Relaxed structures from a DFT study of the gas-phase ligand exchange WOF4 + SiH2Cl2 → WOClF3 + SiH2ClF

They can include metastable forms and fragments. Learned potentials proposed many of the starting structures.

The products' complex (2 Cl, 4 F, 2 H, 1 O, 1 Si and 1 W atoms, singlet), relaxed in ωB97X-D3(BJ):
11
pbc="F F F"
W -1.671 0.077 -0.088
F 0.627 -0.775 -0.389
F -1.174 0.658 -1.783
F -2.039 -1.56 -0.858
F -0.552 1.445 0.539
O -3.184 0.742 0.098
Cl 3.528 -1.17 -0.334
Si 1.961 0.044 0.085
H 2.033 1.261 -0.732
H 1.852 0.242 1.536
Cl -1.38 -0.964 1.926
